Relaxed structures: I-43d Cu15Si4(100) on P42/mnm MoO2(001)

1 cell of Cu15Si4(100) on 4 of MoO2(001), with [001] along [100]; the film is strained by +2.4% and +2.4% in the plane and −2.8% along its normal. The learned potential PET-MAD placed the film on the substrate, for up to three pairs of terminations. DFT then relaxed up to 6 Å on each side of the interface, with the rest of the substrate held and the rest of the film rigid, and the same atoms of each slab alone.

The interface (75 Cu, 36 Mo, 72 O and 20 Si atoms), relaxed in r2SCAN+rVV10:
203
Lattice="9.8239 0 0 0 9.8239 0 0 0 36" pbc="T T F"
O 1.306 1.305 6.525
O 6.218 1.305 6.525
O 3.607 3.607 6.517
O 8.519 3.607 6.517
O 1.306 6.217 6.525
O 6.218 6.217 6.525
O 3.607 8.519 6.517
O 8.519 8.519 6.517
Mo 4.91 4.91 6.77
Mo 9.822 4.91 6.77
Mo 4.91 9.822 6.77
Mo 9.822 9.822 6.77
O 3.824 1.087 7.925
O 8.736 1.087 7.925
Mo 2.455 2.452 7.878
Mo 7.367 2.452 7.878
O 1.086 3.823 7.92
O 5.998 3.823 7.92
O 3.824 5.999 7.925
O 8.736 5.999 7.925
Mo 2.455 7.364 7.878
Mo 7.367 7.364 7.878
O 1.086 8.735 7.92
O 5.998 8.735 7.92
O 1.378 1.375 9.207
O 6.29 1.375 9.207
O 3.535 3.534 9.206
O 8.447 3.534 9.206
Mo 0 4.91 9.213
Mo 4.912 4.91 9.213
O 1.378 6.287 9.207
O 6.29 6.287 9.207
O 3.535 8.447 9.206
O 8.447 8.447 9.206
Mo 0 9.822 9.213
Mo 4.912 9.822 9.213
Mo 2.457 2.454 10.441
Mo 7.369 2.454 10.441
Mo 2.457 7.365 10.441
Mo 7.369 7.365 10.441
O 3.851 1.058 10.62
O 8.763 1.058 10.62
O 1.057 3.852 10.619
O 5.969 3.852 10.619
O 3.851 5.97 10.62
O 8.763 5.97 10.62
O 1.057 8.764 10.619
O 5.969 8.764 10.619
Mo 0 0 12.028
Mo 4.912 0 12.028
O 1.382 1.382 12.028
O 6.294 1.382 12.028
O 3.53 3.53 12.028
O 8.442 3.53 12.028
Mo 0 4.912 12.028
Mo 4.912 4.912 12.028
O 1.382 6.294 12.028
O 6.294 6.294 12.028
O 3.53 8.442 12.028
O 8.442 8.442 12.028
O 3.837 1.122 13.32
O 8.726 1.117 13.327
O 1.077 8.706 13.33
O 6.01 8.7 13.323
Mo 2.441 2.473 13.449
O 1.037 3.881 13.415
O 5.953 3.881 13.421
O 3.88 5.944 13.419
O 8.78 5.955 13.415
Mo 2.474 7.351 13.448
Mo 7.37 2.497 13.49
Mo 7.367 7.325 13.497
Mo 4.942 0.017 14.534
O 1.362 1.321 14.647
O 3.553 8.509 14.631
Mo 9.793 9.81 14.565
O 6.325 1.354 14.713
O 8.416 8.467 14.719
O 3.523 3.532 14.755
O 8.454 3.562 14.77
O 1.396 6.298 14.772
O 6.28 6.274 14.794
Mo 0.027 4.943 14.851
Mo 4.885 4.9 14.871
Mo 2.492 2.288 15.922
Mo 2.469 7.528 15.937
O 3.953 1.041 15.979
O 8.8 1.008 16.026
Mo 7.459 2.366 16.019
Mo 7.321 7.452 16.031
O 0.966 8.782 16.011
O 5.933 8.822 16.04
O 1.091 3.767 16.121
O 5.986 3.777 16.182
O 3.815 6.077 16.15
O 8.741 6.059 16.171
O 1.415 1.143 17.315
O 3.413 3.443 17.317
Mo 9.801 4.835 17.29
Mo 4.941 4.963 17.309
O 3.572 8.607 17.265
O 8.46 3.51 17.392
O 6.34 1.407 17.455
O 6.286 6.302 17.517
O 1.486 6.566 17.455
O 8.307 8.502 17.461
Mo 5.029 0.068 17.598
Mo 0.033 9.612 17.797
Cu 2.666 9.735 18.594
Si 2.668 3.687 18.787
Si 1.255 7.621 18.777
Cu 0.852 2.163 18.85
Cu 7.408 9.017 19.176
Cu 6.877 5.488 19.268
Cu 5.337 7.655 19.273
Cu 8.398 3.358 19.394
Cu 3.134 5.913 19.423
Cu 6.432 1.746 19.477
Cu 8.95 6.921 19.503
Cu 0.767 4.68 19.675
Cu 4.799 3.848 19.81
Si 8.864 0.952 19.995
Si 4.724 0.065 20.066
Cu 3.009 1.851 20.198
Cu 1.151 9.684 20.366
Cu 3.089 8.058 20.496
Si 8.706 5.097 21.009
Si 4.908 6.009 20.971
Cu 1.103 6.664 20.976
Cu 0.522 2.778 21.128
Cu 2.734 4.256 21.183
Cu 7.145 7.025 21.203
Cu 6.883 0.16 21.439
Cu 6.503 4.246 21.363
Cu 8.99 8.635 21.374
Cu 5.04 1.996 21.596
Cu 8.002 2.388 21.68
Cu 5.107 8.272 21.927
Cu 3.307 0.21 22.055
Cu 0.178 0.768 22.36
Cu 3.106 6.331 22.515
Si 1.493 8.417 22.497
Si 2.347 2.422 22.555
Cu 0.779 4.764 22.553
Cu 4.462 4.199 22.885
Cu 9.173 6.723 22.888
Cu 8.024 4.524 23.233
Cu 5.782 6.298 23.238
Si 7.281 8.344 23.259
Si 6.381 2.668 23.364
Cu 5.543 0.198 23.656
Cu 8.004 0.957 23.752
Cu 0.327 2.648 23.939
Cu 3.514 8.304 23.941
Cu 1.921 0.565 24.059
Cu 4.004 2.157 24.177
Cu 9.663 8.794 24.179
Cu 2.304 4.116 24.396
Cu 1.538 6.834 24.395
Si 9.749 5.044 24.808
Si 3.918 5.906 24.808
Cu 6.016 4.386 24.89
Cu 7.652 6.57 24.889
Cu 8.089 3.069 25.213
Cu 5.577 7.882 25.211
Si 3.921 0.167 25.537
Si 9.745 0.96 25.539
Cu 6.022 1.728 25.556
Cu 7.646 9.221 25.557
Cu 2.383 1.989 26.037
Cu 1.461 8.966 26.037
Cu 3.992 3.888 26.209
Cu 9.676 7.065 26.211
Cu 1.922 5.479 26.413
Cu 0.388 3.393 26.494
Cu 3.454 7.561 26.495
Cu 8.296 5.084 26.776
Cu 5.366 5.869 26.778
Cu 7.994 1.421 27.078
Cu 5.669 9.529 27.078
Si 6.462 3.469 27.166
Si 7.201 7.481 27.166
Cu 4.471 1.845 27.54
Cu 9.2 9.11 27.54
Cu 0.809 1.275 27.677
Cu 3.036 9.681 27.676
Si 2.439 3.488 28.079
Si 1.402 7.464 28.081
Cu 0.59 5.04 28.428
Cu 3.253 5.914 28.429
Cu 8.393 3.424 28.62
Cu 5.273 7.527 28.624
Cu 4.764 4.018 28.663
Cu 6.834 5.476 28.672
Cu 8.902 6.938 28.659
Cu 6.462 1.769 29.007
Cu 7.208 9.181 29.006
Si 4.856 0.018 29.365
Si 8.812 1.109 29.363
Cu 2.87 1.491 29.41
Cu 0.975 9.463 29.41
Cu 0.718 2.746 29.536
Cu 3.123 8.207 29.532

The strained slab of I-43d Cu15Si4(100) alone (75 Cu and 20 Si atoms), relaxed in r2SCAN+rVV10:
95
Lattice="9.8239 0 0 0 9.8239 0 0 0 24" pbc="T T F"
Si 2.474 3.545 6.6
Si 1.528 7.341 6.601
Cu 1.079 1.518 6.692
Cu 2.909 9.383 6.695
Cu 0.74 5.09 6.955
Cu 3.26 5.796 6.961
Cu 8.487 3.308 7.327
Cu 6.916 5.446 7.303
Cu 5.338 7.578 7.329
Cu 4.778 3.75 7.454
Cu 9.046 7.131 7.455
Cu 6.547 1.835 7.602
Cu 7.276 9.048 7.605
Cu 3.198 1.738 7.836
Cu 0.78 9.153 7.812
Si 4.939 0.062 7.892
Si 8.877 1.003 7.891
Cu 0.842 3.088 8.487
Cu 3.159 7.806 8.484
Si 8.891 5.087 8.765
Si 4.939 5.797 8.764
Cu 2.853 4.365 8.927
Cu 1.153 6.517 8.924
Cu 6.579 3.915 9.118
Cu 7.249 6.97 9.122
Cu 4.876 2.04 9.527
Cu 8.954 8.847 9.528
Cu 6.914 0.532 9.62
Cu 3.325 0.156 9.827
Cu 0.685 0.905 9.817
Cu 8.594 2.574 9.782
Cu 5.234 8.311 9.78
Si 2.448 2.495 10.309
Si 1.555 8.391 10.307
Cu 0.803 4.625 10.43
Cu 3.202 6.265 10.427
Cu 4.551 4.184 10.745
Cu 9.279 6.703 10.743
Si 6.52 2.569 11.148
Cu 7.987 4.619 11.051
Cu 5.84 6.268 11.052
Si 7.309 8.319 11.148
Cu 5.57 0.144 11.593
Cu 8.255 0.917 11.597
Cu 0.408 2.614 11.779
Cu 3.595 8.271 11.781
Cu 2.002 0.532 11.899
Cu 4.085 2.124 12.017
Cu 9.744 8.761 12.019
Cu 2.385 4.083 12.236
Cu 1.619 6.801 12.235
Si 0.006 5.011 12.649
Si 3.999 5.872 12.648
Cu 6.097 4.353 12.73
Cu 7.734 6.536 12.729
Cu 8.17 3.036 13.053
Cu 5.658 7.849 13.051
Si 4.002 0.134 13.377
Si 0.002 0.927 13.379
Cu 6.103 1.695 13.396
Cu 7.727 9.188 13.398
Cu 2.464 1.956 13.877
Cu 1.542 8.933 13.877
Cu 4.073 3.855 14.05
Cu 9.757 7.032 14.051
Cu 0.469 3.36 14.335
Cu 2.003 5.445 14.253
Cu 3.535 7.527 14.335
Cu 8.377 5.051 14.616
Cu 5.447 5.835 14.618
Cu 8.075 1.388 14.918
Cu 5.75 9.496 14.918
Si 6.543 3.436 15.006
Si 7.282 7.448 15.006
Cu 4.551 1.811 15.38
Cu 9.281 9.077 15.38
Cu 0.89 1.242 15.517
Cu 3.117 9.648 15.516
Si 2.52 3.455 15.919
Si 1.483 7.43 15.921
Cu 0.67 5.007 16.268
Cu 3.334 5.881 16.269
Cu 8.474 3.39 16.46
Cu 4.845 3.985 16.503
Cu 6.915 5.443 16.512
Cu 8.983 6.905 16.5
Cu 5.354 7.494 16.465
Cu 6.543 1.735 16.847
Cu 7.289 9.148 16.847
Si 8.893 1.075 17.203
Cu 1.056 9.43 17.25
Si 4.937 9.809 17.206
Cu 2.951 1.458 17.25
Cu 0.799 2.713 17.376
Cu 3.204 8.174 17.372

The interface (75 Cu, 36 Mo, 72 O and 20 Si atoms), relaxed in r2SCAN+rVV10:
203
Lattice="9.8239 0 0 0 9.8239 0 0 0 38.4" pbc="T T F"
O 3.607 3.607 7.649
O 8.519 3.607 7.649
O 3.607 8.519 7.649
O 8.519 8.519 7.649
O 1.306 1.305 7.657
O 6.218 1.305 7.657
O 1.306 6.217 7.657
O 6.218 6.217 7.657
Mo 4.91 4.91 7.902
Mo 9.822 4.91 7.902
Mo 4.91 9.822 7.902
Mo 9.822 9.822 7.902
Mo 2.455 2.452 9.01
Mo 7.367 2.452 9.01
Mo 2.455 7.364 9.01
Mo 7.367 7.364 9.01
O 3.824 1.087 9.057
O 8.736 1.087 9.057
O 1.086 3.823 9.052
O 5.998 3.823 9.052
O 3.824 5.999 9.057
O 8.736 5.999 9.057
O 1.086 8.735 9.052
O 5.998 8.735 9.052
O 1.378 1.375 10.339
O 6.29 1.375 10.339
O 3.535 3.534 10.338
O 8.447 3.534 10.338
Mo 0 4.91 10.345
Mo 4.912 4.91 10.345
O 1.378 6.287 10.339
O 6.29 6.287 10.339
O 3.535 8.447 10.338
O 8.447 8.447 10.338
Mo 0 9.822 10.345
Mo 4.912 9.822 10.345
Mo 2.457 2.454 11.573
Mo 7.369 2.454 11.573
Mo 2.457 7.365 11.573
Mo 7.369 7.365 11.573
O 3.851 1.058 11.752
O 8.763 1.058 11.752
O 1.057 3.852 11.751
O 5.969 3.852 11.751
O 3.851 5.97 11.752
O 8.763 5.97 11.752
O 1.057 8.764 11.751
O 5.969 8.764 11.751
Mo 0 0 13.16
Mo 4.912 0 13.16
O 1.382 1.382 13.16
O 6.294 1.382 13.16
O 3.53 3.53 13.16
O 8.442 3.53 13.16
Mo 0 4.912 13.16
Mo 4.912 4.912 13.16
O 1.382 6.294 13.16
O 6.294 6.294 13.16
O 3.53 8.442 13.16
O 8.442 8.442 13.16
O 3.789 1.094 14.445
O 6.035 8.733 14.446
O 6.027 3.829 14.459
O 3.787 5.999 14.46
O 8.803 1.039 14.561
Mo 7.399 2.45 14.586
Mo 2.426 2.467 14.626
O 1.04 3.865 14.551
O 8.804 5.943 14.557
Mo 2.416 7.38 14.62
Mo 7.411 7.35 14.585
O 1.04 8.788 14.558
Mo 4.903 4.912 15.672
Mo 4.906 9.816 15.665
O 6.247 1.384 15.787
O 3.571 3.524 15.842
O 6.253 6.294 15.792
O 3.567 8.432 15.822
O 1.378 1.377 15.915
O 8.465 3.545 15.88
O 1.37 6.273 15.898
O 8.476 8.449 15.892
Mo 9.814 0.003 16.013
Mo 0.015 4.893 16.026
O 3.882 0.979 17.104
Mo 7.243 2.51 17.071
Mo 7.29 7.37 17.063
O 5.968 8.844 17.117
Mo 2.562 2.405 17.157
O 5.938 3.968 17.162
O 3.894 5.884 17.182
Mo 2.548 7.336 17.162
O 8.688 1.124 17.297
O 1.123 3.792 17.307
O 8.737 6.014 17.287
O 1.117 8.707 17.333
O 6.104 1.535 18.391
O 6.209 6.348 18.419
Mo 0.115 0.131 18.466
O 8.303 3.527 18.481
Mo 0.124 5.039 18.544
O 1.495 6.226 18.503
O 3.72 8.366 18.461
O 1.539 1.355 18.603
O 3.649 3.444 18.56
O 8.217 8.474 18.59
Mo 5.009 9.806 18.64
Mo 4.838 4.898 18.696
Cu 4.961 7.407 19.72
Cu 7.106 5.508 19.904
Si 7.222 9.107 19.868
Si 8.154 3.179 20.096
Cu 8.969 7.225 20.065
Cu 2.476 1.086 20.432
Cu 6.241 1.696 20.37
Cu 3.923 3.199 20.539
Cu 8.733 0.931 20.693
Cu 0.602 3.027 20.829
Cu 0.948 8.962 20.834
Cu 2.237 4.934 21.008
Cu 2.984 7.623 21.114
Cu 4.845 9.475 21.134
Si 4.658 5.643 21.229
Cu 8.926 5.043 21.282
Cu 6.696 7.462 21.483
Cu 6.377 3.857 21.582
Si 0.775 6.724 21.583
Cu 8.71 8.706 22.053
Si 4.623 1.748 22.202
Si 0.708 0.983 22.28
Cu 6.836 0.402 22.39
Cu 8.487 2.559 22.432
Cu 2.356 2.698 22.515
Cu 2.95 9.748 22.581
Cu 0.677 4.689 23.023
Cu 4.735 7.74 22.965
Cu 4.348 4.139 23.094
Cu 2.746 6.183 23.06
Cu 6.209 5.817 23.277
Cu 1.02 8.336 23.315
Cu 8.932 6.586 23.352
Cu 6.348 2.345 23.774
Si 8.011 4.331 23.776
Si 7.113 8.232 23.79
Cu 8.799 0.553 23.879
Cu 5.073 0.108 24.116
Cu 0.338 2.615 24.258
Cu 1.616 0.546 24.54
Cu 3.773 2.182 24.508
Si 2.336 4.191 24.574
Si 3.107 8.279 24.601
Cu 1.347 6.645 25.048
Cu 4.045 5.861 25.079
Cu 5.983 4.184 25.24
Cu 9.17 8.352 25.242
Cu 7.576 6.266 25.36
Cu 9.66 4.675 25.478
Cu 5.494 7.861 25.48
Cu 7.96 2.716 25.697
Cu 7.193 9.821 25.696
Si 9.586 0.914 26.115
Si 5.586 1.762 26.084
Cu 3.499 0.267 26.17
Cu 1.858 2.437 26.193
Cu 3.927 3.767 26.512
Cu 1.415 8.811 26.496
Cu 1.866 5.102 26.819
Si 9.565 6.667 26.849
Si 5.647 5.84 26.929
Cu 3.495 7.476 26.863
Cu 7.189 7.745 27.269
Cu 7.974 4.926 27.414
Cu 9.646 2.996 27.466
Cu 5.506 9.569 27.506
Cu 7.667 1.296 27.689
Cu 6.089 3.389 27.714
Cu 9.193 9.057 27.876
Cu 4.143 1.749 28.048
Cu 1.172 1.019 28.119
Cu 3.781 5.458 28.333
Cu 1.488 7.183 28.344
Si 3.014 9.244 28.433
Si 2.309 3.378 28.47
Cu 0.369 5.024 28.768
Cu 5.177 7.432 28.769
Cu 8.595 6.899 29.008
Si 8.097 3.27 29.327
Si 7.083 9.166 29.36
Cu 6.469 5.019 29.472
Cu 6.216 1.721 29.594
Cu 8.9 0.942 29.771
Cu 4.353 3.515 29.793
Cu 4.742 9.607 29.931
Cu 2.735 1.428 29.961
Cu 0.581 2.869 29.958
Cu 1.153 9.188 29.959
Cu 3.073 7.526 30.195
Cu 2.315 5.082 30.313
Si 4.613 5.813 30.626
Si 0.719 6.84 30.627
Cu 6.698 7.125 30.649
Cu 8.694 5.197 30.674
Cu 8.824 8.459 30.787

The strained slab of I-43d Cu15Si4(100) alone (75 Cu and 20 Si atoms), relaxed in r2SCAN+rVV10:
95
Lattice="9.8239 0 0 0 9.8239 0 0 0 24" pbc="T T F"
Cu 5.452 7.501 6.564
Si 8.085 3.3 6.706
Cu 6.73 5.342 6.68
Cu 8.73 7.439 6.676
Si 7.047 9.234 6.702
Cu 8.805 1.011 7.011
Cu 6.369 1.748 7.124
Cu 2.661 1.397 7.385
Cu 4.306 3.46 7.412
Cu 1.172 9.045 7.388
Cu 4.729 9.638 7.402
Cu 0.536 3.07 7.553
Cu 3.125 7.577 7.581
Cu 2.38 4.938 7.732
Cu 8.832 5.172 7.874
Si 4.728 5.766 7.963
Si 0.805 6.744 7.984
Cu 7.026 7.232 8.329
Cu 6.478 3.842 8.575
Cu 8.843 8.912 8.581
Si 0.697 0.999 8.837
Si 4.661 1.709 8.868
Cu 6.706 0.198 8.993
Cu 8.434 2.441 9.006
Cu 2.326 2.849 9.242
Cu 3.045 9.657 9.196
Cu 4.857 7.883 9.435
Cu 0.678 4.776 9.597
Cu 2.792 6.339 9.695
Cu 4.335 4.198 9.858
Cu 8.987 6.663 9.936
Cu 1.063 8.321 9.869
Cu 6.113 5.881 10.087
Si 8.056 4.331 10.401
Cu 8.791 0.563 10.531
Cu 6.409 2.195 10.478
Si 7.212 8.249 10.477
Cu 5.073 0.102 10.838
Cu 0.315 2.631 10.84
Cu 1.634 0.55 11.125
Cu 3.777 2.179 11.148
Si 2.303 4.235 11.23
Si 3.158 8.29 11.201
Cu 1.361 6.66 11.667
Cu 4.03 5.853 11.763
Cu 6.018 4.181 11.874
Cu 9.205 8.349 11.876
Cu 7.612 6.264 11.993
Cu 9.695 4.672 12.111
Cu 5.529 7.858 12.113
Cu 7.995 2.713 12.33
Cu 7.228 9.819 12.329
Si 9.621 0.912 12.749
Si 5.621 1.759 12.718
Cu 3.534 0.264 12.803
Cu 1.893 2.435 12.827
Cu 3.962 3.764 13.146
Cu 1.45 8.808 13.13
Cu 1.901 5.1 13.453
Si 9.6 6.664 13.482
Cu 3.53 7.473 13.497
Si 5.682 5.837 13.562
Cu 7.224 7.743 13.903
Cu 8.009 4.924 14.048
Cu 9.681 2.993 14.1
Cu 5.541 9.566 14.139
Cu 7.702 1.293 14.322
Cu 6.125 3.387 14.348
Cu 9.228 9.054 14.509
Cu 4.178 1.746 14.682
Cu 1.207 1.017 14.753
Cu 3.816 5.456 14.967
Cu 1.523 7.18 14.977
Si 2.344 3.376 15.103
Si 3.049 9.242 15.067
Cu 0.404 5.022 15.402
Cu 5.212 7.429 15.402
Cu 8.63 6.896 15.642
Si 8.132 3.267 15.961
Si 7.118 9.164 15.993
Cu 6.505 5.016 16.105
Cu 6.251 1.719 16.228
Cu 8.935 0.94 16.404
Cu 4.388 3.512 16.426
Cu 2.77 1.425 16.595
Cu 0.616 2.866 16.592
Cu 1.188 9.186 16.592
Cu 4.778 9.604 16.565
Cu 3.108 7.523 16.828
Cu 2.35 5.08 16.947
Cu 8.729 5.194 17.307
Si 4.648 5.81 17.259
Si 0.754 6.838 17.261
Cu 6.733 7.122 17.283
Cu 8.86 8.456 17.421

The interface (75 Cu, 36 Mo, 72 O and 20 Si atoms), relaxed in r2SCAN+rVV10:
203
Lattice="9.8239 0 0 0 9.8239 0 0 0 38.4" pbc="T T F"
O 1.306 1.305 7.699
O 6.218 1.305 7.699
O 3.607 3.607 7.691
O 8.519 3.607 7.691
O 1.306 6.217 7.699
O 6.218 6.217 7.699
O 3.607 8.519 7.691
O 8.519 8.519 7.691
Mo 4.91 4.91 7.944
Mo 9.822 4.91 7.944
Mo 4.91 9.822 7.944
Mo 9.822 9.822 7.944
O 3.824 1.087 9.099
O 8.736 1.087 9.099
Mo 2.455 2.452 9.052
Mo 7.367 2.452 9.052
O 1.086 3.823 9.095
O 5.998 3.823 9.095
O 3.824 5.999 9.099
O 8.736 5.999 9.099
Mo 2.455 7.364 9.052
Mo 7.367 7.364 9.052
O 1.086 8.735 9.095
O 5.998 8.735 9.095
O 1.378 1.375 10.381
O 6.29 1.375 10.381
O 3.535 3.534 10.38
O 8.447 3.534 10.38
Mo 0 4.91 10.388
Mo 4.912 4.91 10.388
O 1.378 6.287 10.381
O 6.29 6.287 10.381
O 3.535 8.447 10.38
O 8.447 8.447 10.38
Mo 0 9.822 10.388
Mo 4.912 9.822 10.388
Mo 2.457 2.454 11.615
Mo 7.369 2.454 11.615
Mo 2.457 7.365 11.615
Mo 7.369 7.365 11.615
O 3.851 1.058 11.795
O 8.763 1.058 11.795
O 1.057 3.852 11.793
O 5.969 3.852 11.793
O 3.851 5.97 11.795
O 8.763 5.97 11.795
O 1.057 8.764 11.793
O 5.969 8.764 11.793
Mo 0 0 13.202
Mo 4.912 0 13.202
O 1.382 1.382 13.202
O 6.294 1.382 13.202
O 3.53 3.53 13.202
O 8.442 3.53 13.202
Mo 0 4.912 13.202
Mo 4.912 4.912 13.202
O 1.382 6.294 13.202
O 6.294 6.294 13.202
O 3.53 8.442 13.202
O 8.442 8.442 13.202
O 3.827 1.107 14.5
O 8.728 1.115 14.488
O 1.087 8.706 14.491
O 6.005 8.711 14.493
Mo 2.438 2.47 14.616
Mo 7.367 2.482 14.647
O 1.04 3.863 14.558
O 5.979 3.865 14.562
O 3.869 5.969 14.567
O 8.756 5.973 14.551
Mo 2.475 7.355 14.632
Mo 7.369 7.346 14.662
Mo 4.922 0.002 15.742
Mo 9.805 9.816 15.717
O 1.373 1.322 15.832
O 6.299 1.364 15.876
O 3.549 3.533 15.881
O 8.448 3.561 15.928
O 1.377 6.291 15.899
O 6.283 6.281 15.933
O 3.544 8.49 15.852
O 8.409 8.47 15.893
Mo 4.923 4.899 15.96
Mo 9.815 4.94 15.983
O 8.795 1.026 17.126
Mo 2.493 2.373 17.108
Mo 2.438 7.433 17.141
O 3.914 1.027 17.188
Mo 7.431 2.373 17.175
O 1.1 3.771 17.22
Mo 7.286 7.455 17.234
O 0.977 8.76 17.164
O 5.897 8.815 17.192
O 6.031 3.803 17.302
O 3.845 6.027 17.275
O 8.723 6.065 17.299
O 3.574 3.453 18.402
O 1.452 6.327 18.43
O 1.343 1.255 18.499
Mo 0.086 4.875 18.479
Mo 4.899 4.903 18.456
O 6.328 1.301 18.563
O 8.481 3.501 18.614
O 6.231 6.311 18.607
O 3.569 8.58 18.579
O 8.273 8.567 18.58
Mo 0.036 9.675 18.726
Mo 4.868 0.151 18.855
Cu 7.579 0.36 19.828
Cu 9.7 2.283 19.923
Cu 2.283 0.352 19.989
Cu 3.64 2.5 20.062
Cu 2.304 6.284 20.27
Si 1.597 4.012 20.395
Cu 7.823 4.197 20.44
Cu 4.076 7.912 20.372
Si 0.788 8.056 20.357
Cu 6.113 6.302 20.599
Cu 9.74 5.831 20.945
Cu 8.148 7.889 20.923
Cu 3.997 4.739 20.999
Cu 5.844 2.933 21.207
Cu 5.983 9.199 21.298
Cu 0.021 0.208 21.427
Si 4.092 0.773 21.453
Si 7.981 1.787 21.594
Cu 1.742 2.116 21.726
Cu 2.304 8.793 22.038
Cu 9.666 3.652 22.113
Si 7.915 5.689 22.306
Si 3.988 6.719 22.337
Cu 1.917 5.156 22.456
Cu 0.157 7.517 22.586
Cu 3.913 2.935 22.831
Cu 5.613 4.954 22.765
Cu 6.428 7.413 22.842
Cu 7.995 9.489 22.958
Cu 5.965 1.264 23.069
Cu 7.522 3.374 23.288
Cu 4.405 8.995 23.297
Cu 9.475 1.612 23.514
Cu 2.644 0.963 23.603
Si 1.507 3.277 23.92
Cu 9.719 5.401 23.915
Cu 2.275 7.108 23.942
Si 0.707 9.256 23.931
Cu 3.559 4.955 24.282
Cu 8.393 7.472 24.413
Si 5.528 3.318 24.646
Cu 7.095 5.38 24.641
Cu 4.892 7.023 24.669
Si 6.405 9.095 24.674
Cu 4.634 0.923 25.136
Cu 7.355 1.692 25.137
Cu 9.314 3.392 25.352
Cu 2.677 9.048 25.354
Cu 1.084 1.309 25.471
Cu 3.167 2.901 25.589
Cu 8.825 9.538 25.591
Cu 1.467 4.86 25.808
Cu 0.701 7.578 25.807
Si 8.9 5.822 26.198
Si 3.092 6.615 26.196
Cu 5.171 5.138 26.294
Cu 6.823 7.304 26.294
Cu 7.25 3.843 26.617
Cu 4.743 8.598 26.617
Cu 6.819 0.103 26.941
Cu 5.176 2.51 26.939
Si 3.041 0.868 27.034
Si 8.951 1.746 27.032
Cu 1.452 2.63 27.523
Cu 0.717 9.813 27.524
Cu 3.14 4.555 27.583
Cu 8.853 7.887 27.585
Cu 9.386 4.186 27.834
Cu 1.083 6.221 27.765
Cu 2.604 8.253 27.832
Cu 7.501 5.883 28.213
Cu 4.49 6.559 28.209
Cu 4.891 0.455 28.429
Cu 7.102 2.162 28.43
Si 5.65 4.255 28.567
Si 6.342 8.185 28.568
Cu 8.389 0.139 28.862
Cu 3.602 2.478 28.859
Si 1.566 4.242 29.434
Si 0.6 8.197 29.435
Cu 2.281 0.105 29.526
Cu 9.708 2.5 29.518
Cu 9.579 5.855 29.746
Cu 2.416 6.587 29.745
Cu 7.67 4.099 29.919
Cu 4.324 8.341 29.918
Cu 3.892 4.645 30.038
Cu 8.101 7.797 30.038
Cu 5.994 6.221 30.068
Cu 6.36 0.039 30.382
Cu 5.634 2.575 30.378
Cu 0.117 0.397 30.679
Si 4.101 0.841 30.742
Si 7.889 1.773 30.745
Cu 2.046 2.215 30.676

The strained slab of I-43d Cu15Si4(100) alone (75 Cu and 20 Si atoms), relaxed in r2SCAN+rVV10:
95
Lattice="9.8239 0 0 0 9.8239 0 0 0 24" pbc="T T F"
Cu 8.75 0.138 6.617
Cu 3.225 2.536 6.622
Cu 1.968 0.39 6.745
Cu 0.15 2.302 6.748
Si 1.619 4.275 6.773
Si 0.525 8.217 6.771
Cu 9.69 5.895 7.121
Cu 2.271 6.593 7.124
Cu 7.424 4.143 7.515
Cu 3.924 4.657 7.546
Cu 5.988 6.244 7.503
Cu 8.046 7.84 7.548
Cu 4.556 8.347 7.516
Cu 6.429 0.039 7.702
Cu 5.542 2.631 7.705
Si 3.985 0.812 8.038
Si 7.977 1.851 8.042
Cu 0.366 0.216 8.497
Cu 1.769 2.444 8.491
Cu 9.624 3.92 8.593
Cu 2.347 8.58 8.576
Si 7.995 5.884 8.949
Si 3.975 6.609 8.947
Cu 1.927 5.105 9.07
Cu 0.224 7.384 9.068
Cu 5.595 4.744 9.352
Cu 6.372 7.747 9.353
Cu 3.904 2.84 9.653
Cu 8.056 9.655 9.659
Cu 5.979 1.332 9.764
Cu 7.598 3.405 9.959
Cu 4.363 9.081 9.96
Cu 2.492 0.865 10.12
Cu 9.474 1.802 10.12
Si 1.474 3.35 10.616
Cu 9.72 5.428 10.599
Cu 2.252 7.07 10.594
Si 0.669 9.139 10.618
Cu 3.581 4.973 10.941
Cu 8.386 7.52 10.938
Cu 7.065 5.444 11.242
Cu 4.904 7.046 11.242
Si 5.567 3.354 11.329
Si 6.397 9.137 11.33
Cu 4.622 0.948 11.78
Cu 7.343 1.717 11.781
Cu 9.301 3.417 11.995
Cu 2.664 9.073 11.997
Cu 1.071 1.335 12.115
Cu 3.154 2.926 12.233
Cu 8.813 9.564 12.235
Cu 1.454 4.886 12.452
Cu 0.688 7.604 12.451
Si 8.887 5.847 12.841
Si 3.079 6.641 12.84
Cu 5.158 5.163 12.938
Cu 6.81 7.33 12.938
Cu 7.237 3.869 13.261
Cu 4.731 8.623 13.261
Cu 6.806 0.129 13.584
Cu 5.164 2.536 13.583
Si 3.029 0.894 13.678
Si 8.938 1.772 13.676
Cu 0.704 0.014 14.168
Cu 1.439 2.655 14.166
Cu 3.128 4.58 14.227
Cu 8.84 7.912 14.229
Cu 1.071 6.246 14.409
Cu 9.373 4.212 14.478
Cu 2.592 8.279 14.476
Cu 7.488 5.908 14.857
Cu 4.477 6.585 14.853
Cu 4.878 0.48 15.073
Cu 7.09 2.188 15.073
Si 5.637 4.28 15.21
Si 6.329 8.21 15.212
Cu 8.376 0.164 15.506
Cu 3.59 2.504 15.503
Si 1.553 4.267 16.078
Si 0.587 8.222 16.079
Cu 2.268 0.13 16.17
Cu 9.695 2.525 16.162
Cu 9.566 5.88 16.39
Cu 2.403 6.612 16.389
Cu 7.657 4.125 16.563
Cu 4.312 8.366 16.562
Cu 3.879 4.67 16.682
Cu 5.981 6.247 16.712
Cu 8.088 7.822 16.682
Cu 6.348 0.064 17.026
Cu 5.621 2.6 17.022
Cu 0.104 0.422 17.323
Cu 2.034 2.24 17.32
Si 4.088 0.867 17.386
Si 7.876 1.799 17.389
